Relaxed structures from a DFT study of Zr on W's site in free-standing monolayer 2H-WTe2

They can include metastable forms and reference structures, such as a clean host or a free molecule. Learned potentials proposed many of the starting structures, and made any amorphous part.

A slab (Te72W35Zr, charge -1, net moment 1 μB), relaxed in HSE06:
108
Lattice="21.1208 0 0 -10.5604 18.2912 0 0 0 20" pbc="T T F"
Te -8.708 17.222 8.125
Te 3.52 2.026 8.207
Te 7.045 2.032 8.214
Te 10.559 2.033 8.199
Te 14.082 2.027 8.2
Te 0.005 2.141 8.164
Te -1.768 5.141 8.154
Te 1.767 5.114 8.215
Te 5.278 5.082 8.207
Te 8.801 5.081 8.2
Te 12.324 5.079 8.222
Te 15.846 5.083 8.199
Te -3.523 8.141 8.22
Te 0.004 8.144 8.206
Te 3.523 8.143 8.191
Te 7.039 8.13 8.217
Te 10.56 8.127 8.199
Te 14.08 8.131 8.2
Te -5.272 11.176 8.193
Te -1.759 11.184 8.196
Te 1.756 11.182 8.212
Te 5.27 11.169 8.19
Te 8.799 11.178 8.208
Te 12.323 11.174 8.214
Te -7.027 14.207 8.206
Te -3.513 14.223 8.212
Te -0.003 14.223 8.195
Te 3.511 14.217 8.207
Te 7.016 14.204 8.217
Te 10.567 14.23 8.205
Te 8.709 17.216 8.165
Te -5.256 17.273 8.203
Te -1.753 17.27 8.195
Te 1.75 17.272 8.221
Te 5.225 17.253 8.153
Te 17.628 2.017 8.271
W 10.544 0.008 10.001
W 5.275 3.049 10
W 12.321 3.026 10.001
W 1.795 3.086 10
W 8.813 3.056 10.001
W 15.816 3.064 10.001
W -1.727 3.196 10
W -3.51 6.091 10.001
W -0.034 6.114 10
W 3.532 6.136 10
W 7.043 6.088 10.001
W 10.55 6.103 10.001
W 14.101 6.107 10.001
W 1.77 9.145 10.001
W 8.811 9.145 10.001
W 12.318 9.13 10.001
W -1.75 9.167 10.001
W 5.265 9.156 10.001
W 15.827 9.159 10.001
W -7.016 12.175 10.001
W -3.515 12.18 10.001
W -0.012 12.203 10.001
W 3.528 12.185 10.001
W 7.011 12.162 10.001
W 10.559 12.2 10.001
W -8.782 15.214 10
W -5.272 15.24 10
W -1.744 15.244 10.001
W 1.746 15.223 10.001
W 8.788 15.193 10.001
W 5.25 15.267 10.001
W 6.928 18.19 10.001
Zr -10.515 18.265 10
W -7.004 18.287 10
W -3.494 18.279 10.001
W 3.533 18.285 10.001
Te 17.629 2.017 11.73
Te 3.52 2.025 11.794
Te 7.044 2.032 11.787
Te 10.559 2.033 11.803
Te 14.082 2.027 11.802
Te 0.005 2.141 11.836
Te -1.768 5.141 11.846
Te 1.767 5.114 11.785
Te 5.278 5.082 11.795
Te 8.801 5.081 11.801
Te 12.324 5.079 11.78
Te 15.847 5.083 11.803
Te -3.523 8.141 11.782
Te 0.003 8.143 11.796
Te 3.523 8.143 11.81
Te 7.039 8.13 11.785
Te 10.56 8.128 11.803
Te 14.08 8.131 11.801
Te -5.272 11.176 11.808
Te -1.759 11.184 11.805
Te 1.755 11.181 11.789
Te 5.27 11.169 11.812
Te 8.799 11.178 11.794
Te 12.323 11.174 11.788
Te -7.027 14.207 11.794
Te -3.513 14.223 11.789
Te -0.004 14.223 11.807
Te 3.511 14.217 11.795
Te 7.016 14.204 11.785
Te 10.567 14.23 11.796
Te 8.71 17.217 11.836
Te -5.257 17.273 11.797
Te -1.754 17.27 11.806
Te 1.75 17.272 11.782
Te 5.226 17.253 11.849
Te -8.709 17.222 11.875

A slab (Te72W35Zr, charge -2), relaxed in HSE06:
108
Lattice="21.1208 0 0 -10.5604 18.2912 0 0 0 20" pbc="T T F"
Te 0 2.133 8.146
Te -8.714 17.225 8.146
Te 8.714 17.225 8.147
Te 3.506 2.025 8.223
Te 7.039 2.029 8.206
Te 10.562 2.029 8.207
Te 14.083 2.028 8.208
Te 17.616 2.023 8.226
Te -1.766 5.111 8.198
Te 1.767 5.111 8.198
Te 5.277 5.081 8.206
Te 8.8 5.08 8.206
Te 12.323 5.079 8.207
Te 15.845 5.081 8.207
Te -3.519 8.14 8.2
Te 0 8.141 8.204
Te 3.52 8.14 8.199
Te 7.039 8.131 8.208
Te 10.561 8.13 8.206
Te 14.083 8.13 8.207
Te -5.271 11.173 8.199
Te -1.757 11.18 8.201
Te 1.757 11.18 8.202
Te 5.271 11.174 8.201
Te 8.798 11.181 8.208
Te 12.322 11.181 8.208
Te -7.019 14.206 8.197
Te -3.511 14.221 8.205
Te 0.001 14.223 8.202
Te 3.512 14.221 8.206
Te 7.018 14.206 8.201
Te 10.56 14.243 8.226
Te -5.251 17.266 8.197
Te -1.751 17.269 8.199
Te 1.753 17.268 8.201
Te 5.252 17.265 8.2
Zr -0.001 0.001 10
W 5.281 3.05 9.998
W 8.802 3.047 9.998
W 12.321 3.046 9.999
W 15.839 3.049 10
W -1.764 3.107 10
W 1.765 3.106 9.999
W -3.522 6.122 9.999
W 0 6.117 9.999
W 3.524 6.122 9.999
W 7.04 6.097 9.999
W 10.561 6.097 9.999
W 14.082 6.098 9.999
W -5.274 9.15 9.999
W 5.274 9.149 10
W 8.8 9.146 10
W 12.322 9.145 9.999
W -1.761 9.156 9.999
W 1.762 9.155 9.999
W -7.019 12.18 9.999
W -3.513 12.187 9.999
W 0 12.194 9.999
W 3.514 12.188 10
W 7.02 12.179 10.001
W 10.56 12.193 10
W -8.753 15.209 10
W -5.265 15.233 9.998
W -1.751 15.24 9.999
W 1.751 15.238 10
W 5.264 15.233 10.001
W 8.754 15.21 10.001
W -6.987 18.268 9.998
W -3.497 18.28 9.998
W 0 18.283 9.999
W 3.498 18.28 10.001
W 6.989 18.266 10.001
Te 3.506 2.025 11.773
Te 7.039 2.028 11.79
Te 10.561 2.029 11.791
Te 14.083 2.029 11.793
Te 17.616 2.024 11.774
Te -1.766 5.112 11.801
Te 1.767 5.111 11.799
Te 5.277 5.081 11.791
Te 8.8 5.079 11.792
Te 12.323 5.079 11.792
Te 15.845 5.081 11.792
Te -3.519 8.14 11.798
Te 0 8.141 11.793
Te 3.519 8.139 11.799
Te 7.039 8.13 11.791
Te 10.561 8.13 11.793
Te 14.083 8.13 11.791
Te -5.271 11.173 11.799
Te -1.757 11.18 11.797
Te 1.756 11.18 11.797
Te 5.271 11.173 11.8
Te 8.799 11.18 11.793
Te 12.323 11.181 11.791
Te -7.018 14.206 11.801
Te -3.511 14.221 11.792
Te -0.001 14.222 11.797
Te 3.511 14.22 11.795
Te 7.018 14.206 11.802
Te 10.561 14.243 11.776
Te -5.251 17.266 11.8
Te -1.752 17.269 11.798
Te 1.752 17.268 11.799
Te 5.252 17.265 11.803
Te 0.001 2.133 11.853
Te -8.713 17.225 11.852
Te 8.715 17.225 11.854

A slab (Te72W35Zr, charge +1, net moment 1 μB), relaxed in rev-vdW-DF2:
108
Lattice="21.2486 0 0 -10.6243 18.4018 0 0 0 20" pbc="T T F"
Te 0.001 2.151 8.134
Te -1.781 5.164 8.127
Te -8.774 17.333 8.118
Te 8.762 17.325 8.134
Te 5.262 17.362 8.127
Te 3.535 2.042 8.206
Te 7.089 2.044 8.18
Te 10.622 2.048 8.169
Te 14.162 2.04 8.178
Te 17.731 2.031 8.249
Te 5.312 5.115 8.186
Te 8.852 5.111 8.186
Te 12.398 5.11 8.196
Te 15.939 5.117 8.178
Te 1.774 5.15 8.166
Te -3.548 8.186 8.194
Te 0.002 8.186 8.2
Te 3.546 8.189 8.18
Te 7.084 8.178 8.173
Te 10.623 8.18 8.186
Te 14.162 8.179 8.17
Te -5.305 11.241 8.182
Te 1.763 11.25 8.172
Te 5.305 11.236 8.18
Te 8.85 11.244 8.186
Te 12.399 11.241 8.179
Te -1.766 11.251 8.171
Te -7.061 14.289 8.172
Te -3.534 14.309 8.188
Te -0.003 14.305 8.17
Te 3.536 14.308 8.2
Te 7.05 14.29 8.165
Te 10.623 14.321 8.207
Te -5.281 17.373 8.173
Te -1.763 17.375 8.182
Te 1.761 17.382 8.194
W 7.097 -0.001 10
W 10.614 0.02 10
W 12.388 3.046 10
W 1.781 3.143 10
W 5.326 3.068 10
W 8.861 3.06 10
W 15.907 3.084 10
W -1.735 3.212 10
W -3.525 6.122 10
W -0.025 6.113 10
W 3.537 6.15 10
W 7.08 6.146 10
W 10.619 6.137 10
W 14.181 6.15 10
W -1.775 9.226 10
W 1.784 9.221 10
W 5.323 9.195 10
W 8.842 9.198 10
W 12.404 9.199 10
W 15.915 9.2 10
W 3.53 12.246 10
W -7.075 12.257 10
W -3.528 12.257 10
W -0.002 12.269 10
W 7.068 12.265 10
W 10.63 12.255 10
W -8.803 15.314 10
W -5.31 15.333 10
W -1.754 15.329 10
W 1.745 15.326 10
W 8.79 15.287 10
W 5.319 15.367 10
W 6.974 18.299 10
Zr -10.615 18.396 10
W -7.041 18.37 10
W 3.561 18.393 10
Te 3.535 2.042 11.795
Te 7.089 2.044 11.82
Te 10.622 2.048 11.83
Te 14.162 2.04 11.822
Te 17.731 2.031 11.75
Te 5.312 5.115 11.815
Te 8.852 5.111 11.814
Te 12.398 5.11 11.804
Te 15.939 5.117 11.822
Te 1.774 5.15 11.834
Te -3.548 8.186 11.806
Te 0.001 8.186 11.801
Te 3.546 8.189 11.82
Te 7.084 8.178 11.828
Te 10.624 8.18 11.814
Te 14.161 8.179 11.83
Te -5.305 11.241 11.818
Te 1.763 11.25 11.829
Te 5.305 11.236 11.82
Te 8.85 11.244 11.815
Te 12.399 11.241 11.82
Te -1.766 11.251 11.829
Te -7.061 14.289 11.828
Te -3.534 14.309 11.812
Te -0.003 14.305 11.83
Te 3.536 14.308 11.8
Te 7.05 14.29 11.835
Te 10.623 14.321 11.793
Te -5.281 17.373 11.827
Te -1.763 17.376 11.818
Te 1.761 17.382 11.806
Te 0.001 2.151 11.867
Te -1.781 5.164 11.873
Te -8.774 17.333 11.882
Te 8.762 17.325 11.866
Te 5.262 17.362 11.873

A slab (Te72W35Zr, net moment 2 μB), relaxed in rev-vdW-DF2:
108
Lattice="21.2486 0 0 -10.6243 18.4018 0 0 0 20" pbc="T T F"
Te 0.002 2.145 8.126
Te -8.766 17.33 8.128
Te 8.769 17.331 8.132
Te 3.531 2.038 8.212
Te 7.086 2.042 8.184
Te 10.625 2.046 8.177
Te 14.165 2.041 8.181
Te 17.722 2.038 8.217
Te -1.777 5.15 8.161
Te 1.779 5.148 8.167
Te 5.312 5.115 8.184
Te 8.853 5.111 8.185
Te 12.397 5.111 8.188
Te 15.939 5.115 8.183
Te -3.543 8.188 8.185
Te 0.001 8.187 8.193
Te 3.544 8.188 8.18
Te 7.085 8.178 8.177
Te 10.625 8.181 8.189
Te 14.165 8.178 8.175
Te -5.305 11.239 8.185
Te -1.766 11.249 8.173
Te 1.765 11.249 8.175
Te 5.305 11.239 8.184
Te 8.85 11.246 8.181
Te 12.399 11.246 8.183
Te -7.053 14.287 8.159
Te -3.534 14.309 8.193
Te 0 14.306 8.175
Te 3.533 14.308 8.19
Te 7.052 14.287 8.16
Te 10.626 14.329 8.218
Te -5.277 17.368 8.166
Te -1.761 17.377 8.18
Te 1.761 17.377 8.184
Te 5.275 17.366 8.16
Zr 0.007 0.005 10
W 10.622 0.007 9.999
W 1.769 3.141 10
W 5.323 3.073 9.999
W 8.859 3.062 9.999
W 12.393 3.058 9.999
W 15.924 3.073 9.999
W -1.76 3.15 10
W -3.536 6.144 9.999
W -0.003 6.131 10
W 7.082 6.141 9.999
W 10.623 6.133 9.999
W 14.171 6.144 9.999
W 3.541 6.15 9.999
W -1.775 9.219 9.999
W 1.778 9.216 9.999
W 5.317 9.195 9.999
W 8.845 9.204 9.999
W 12.406 9.201 9.999
W 15.928 9.196 9.999
W -7.072 12.267 9.999
W -3.528 12.255 10
W -0.002 12.267 9.999
W 3.53 12.257 9.999
W 7.073 12.265 9.999
W 10.623 12.253 9.999
W -8.775 15.301 10
W -5.316 15.334 10
W -1.753 15.334 9.999
W 1.755 15.33 9.999
W 5.313 15.335 9.999
W 8.776 15.298 9.999
W -7.019 18.362 10
W -3.528 18.392 9.999
W 3.535 18.394 9.999
W 7.012 18.354 9.999
Te 3.532 2.039 11.788
Te 7.086 2.042 11.814
Te 10.625 2.046 11.82
Te 14.165 2.041 11.816
Te 17.721 2.038 11.781
Te -1.778 5.15 11.839
Te 1.779 5.149 11.833
Te 5.312 5.116 11.814
Te 8.853 5.111 11.812
Te 12.397 5.111 11.809
Te 15.938 5.115 11.814
Te -3.543 8.188 11.814
Te 0.001 8.188 11.806
Te 3.544 8.189 11.818
Te 7.084 8.179 11.82
Te 10.625 8.181 11.809
Te 14.165 8.178 11.823
Te -5.305 11.239 11.814
Te -1.765 11.249 11.826
Te 1.766 11.249 11.822
Te 5.306 11.239 11.813
Te 8.85 11.246 11.817
Te 12.399 11.246 11.815
Te -7.053 14.287 11.84
Te -3.533 14.309 11.806
Te 0 14.306 11.823
Te 3.534 14.308 11.807
Te 7.052 14.286 11.837
Te 10.625 14.329 11.78
Te -5.276 17.368 11.834
Te -1.761 17.377 11.818
Te 1.762 17.377 11.813
Te 5.275 17.366 11.837
Te 0.002 2.145 11.874
Te -8.766 17.33 11.873
Te 8.768 17.33 11.867

A slab (Te72W35Zr, charge -1, net moment 1 μB), relaxed in rev-vdW-DF2:
108
Lattice="21.2486 0 0 -10.6243 18.4018 0 0 0 20" pbc="T T F"
Te 0.004 2.144 8.133
Te -1.778 5.159 8.144
Te -8.781 17.337 8.116
Te 8.769 17.327 8.131
Te 5.268 17.363 8.143
Te 3.537 2.038 8.191
Te 7.085 2.043 8.186
Te 10.623 2.044 8.181
Te 14.169 2.04 8.178
Te 17.736 2.028 8.241
Te 1.775 5.14 8.189
Te 5.309 5.111 8.189
Te 8.853 5.111 8.181
Te 12.399 5.109 8.194
Te 15.943 5.112 8.18
Te -3.543 8.187 8.192
Te 0.003 8.189 8.187
Te 3.543 8.19 8.172
Te 7.082 8.179 8.187
Te 10.625 8.178 8.181
Te 14.166 8.18 8.18
Te -5.304 11.244 8.177
Te 1.766 11.248 8.184
Te 5.303 11.238 8.171
Te 8.853 11.248 8.186
Te 12.398 11.244 8.184
Te -1.769 11.25 8.176
Te -7.07 14.296 8.187
Te -3.534 14.308 8.183
Te -0.003 14.309 8.176
Te 3.533 14.305 8.185
Te 7.06 14.294 8.186
Te 10.628 14.319 8.189
Te -5.292 17.377 8.188
Te -1.766 17.373 8.178
Te 1.762 17.376 8.191
W 10.615 0.002 9.998
W 1.793 3.105 10
W 5.314 3.061 10
W 8.857 3.069 9.998
W 12.397 3.051 9.998
W 15.919 3.076 9.998
W -1.735 3.186 9.999
W -3.532 6.133 9.998
W -0.026 6.143 9.999
W 7.085 6.131 9.998
W 10.619 6.136 9.997
W 14.18 6.141 9.997
W 3.547 6.167 9.999
W -1.766 9.219 9.998
W 1.78 9.205 9.998
W 5.303 9.206 9.997
W 8.856 9.2 9.997
W 12.395 9.196 9.997
W 15.93 9.208 9.998
W -7.067 12.25 9.998
W 7.058 12.247 9.996
W -3.534 12.262 9.998
W -0.006 12.271 9.998
W 3.542 12.258 9.997
W 10.63 12.269 9.997
W -8.833 15.321 9.999
W -5.296 15.326 9.999
W -1.762 15.332 9.998
W 1.758 15.322 9.997
W 8.831 15.296 9.997
W 5.291 15.352 9.996
W 6.998 18.312 9.998
Zr -10.611 18.394 10
W -7.061 18.391 10.001
W -3.518 18.397 10
W 3.547 18.395 9.997
Te 3.537 2.039 11.809
Te 7.086 2.043 11.813
Te 10.623 2.044 11.815
Te 14.169 2.039 11.816
Te 17.736 2.028 11.755
Te 1.775 5.141 11.809
Te 5.31 5.112 11.809
Te 8.854 5.112 11.814
Te 12.399 5.109 11.801
Te 15.942 5.111 11.816
Te -3.543 8.188 11.804
Te 0.003 8.19 11.809
Te 3.544 8.191 11.823
Te 7.082 8.18 11.807
Te 10.624 8.179 11.813
Te 14.166 8.18 11.815
Te -5.304 11.244 11.819
Te 1.767 11.248 11.81
Te 5.303 11.239 11.822
Te 8.852 11.248 11.807
Te 12.397 11.243 11.811
Te -1.768 11.25 11.82
Te -7.07 14.295 11.811
Te -3.533 14.308 11.815
Te -0.002 14.309 11.819
Te 3.533 14.305 11.809
Te 7.06 14.294 11.807
Te 10.626 14.319 11.806
Te -5.291 17.377 11.812
Te -1.764 17.373 11.82
Te 1.763 17.376 11.803
Te 0.003 2.144 11.867
Te -1.778 5.159 11.854
Te -8.781 17.336 11.884
Te 8.768 17.326 11.866
Te 5.267 17.362 11.851

A slab (Te72W35Zr, charge -2), relaxed in rev-vdW-DF2:
108
Lattice="21.2486 0 0 -10.6243 18.4018 0 0 0 20" pbc="T T F"
Te 0 2.135 8.126
Te -8.774 17.333 8.126
Te 8.772 17.332 8.127
Te 3.524 2.034 8.208
Te 7.079 2.04 8.188
Te 10.624 2.042 8.188
Te 14.169 2.04 8.187
Te 17.724 2.033 8.208
Te -1.775 5.138 8.178
Te 1.776 5.138 8.179
Te 5.307 5.11 8.188
Te 8.852 5.111 8.188
Te 12.398 5.111 8.187
Te 15.943 5.11 8.187
Te -3.539 8.188 8.181
Te 0.001 8.188 8.185
Te 3.54 8.187 8.182
Te 7.08 8.18 8.188
Te 10.625 8.182 8.188
Te 14.169 8.18 8.188
Te -5.302 11.243 8.181
Te -1.767 11.247 8.182
Te 1.766 11.246 8.182
Te 5.301 11.242 8.181
Te 8.851 11.251 8.187
Te 12.397 11.252 8.187
Te -7.06 14.294 8.177
Te -3.532 14.307 8.185
Te -0.001 14.308 8.182
Te 3.53 14.306 8.186
Te 7.059 14.293 8.177
Te 10.624 14.333 8.208
Te -5.285 17.37 8.179
Te -1.763 17.374 8.181
Te 1.762 17.373 8.18
Te 5.283 17.369 8.177
W -1.766 3.122 10
W 1.766 3.122 10
W 5.313 3.067 10
W 8.852 3.064 9.999
W 12.396 3.065 9.999
W 15.936 3.067 9.999
W 7.08 6.135 9.999
W 10.625 6.135 9.999
W 14.17 6.135 9.998
W -3.541 6.156 9.999
W 0 6.151 10
W 3.541 6.156 10
W -5.304 9.205 9.998
W -1.771 9.21 9.999
W 1.771 9.21 10
W 5.305 9.205 9.999
W 8.851 9.204 9.999
W 12.398 9.204 9.998
W -7.063 12.257 9.999
W -3.532 12.262 9.999
W 0 12.268 9.999
W 3.532 12.261 9.999
W 7.061 12.256 9.999
W 10.624 12.267 9.999
W -8.801 15.31 9.999
W -5.296 15.325 9.999
W -1.761 15.331 9.999
W 1.76 15.331 9.999
W 5.295 15.325 9.999
W 8.8 15.31 9.999
Zr -10.625 18.4 10.001
W -7.037 18.369 10
W -3.52 18.391 9.999
W 0 18.394 9.999
W 3.52 18.39 9.999
W 7.034 18.368 9.999
Te 3.524 2.034 11.791
Te 7.08 2.04 11.811
Te 10.625 2.042 11.81
Te 14.169 2.04 11.81
Te 17.724 2.033 11.79
Te -1.776 5.139 11.82
Te 1.776 5.139 11.821
Te 5.307 5.11 11.811
Te 8.852 5.111 11.81
Te 12.398 5.111 11.81
Te 15.943 5.11 11.81
Te -3.539 8.188 11.817
Te 0 8.188 11.813
Te 3.54 8.187 11.817
Te 7.08 8.18 11.81
Te 10.625 8.182 11.81
Te 14.169 8.181 11.809
Te -5.303 11.242 11.816
Te -1.767 11.247 11.816
Te 1.766 11.247 11.817
Te 5.302 11.242 11.818
Te 8.851 11.251 11.811
Te 12.397 11.252 11.81
Te -7.06 14.294 11.821
Te -3.532 14.307 11.813
Te -0.001 14.308 11.817
Te 3.53 14.307 11.813
Te 7.059 14.293 11.821
Te 10.624 14.333 11.789
Te -5.284 17.369 11.82
Te -1.763 17.373 11.818
Te 1.762 17.373 11.817
Te 5.283 17.369 11.821
Te 0 2.136 11.874
Te -8.772 17.332 11.874
Te 8.771 17.331 11.873
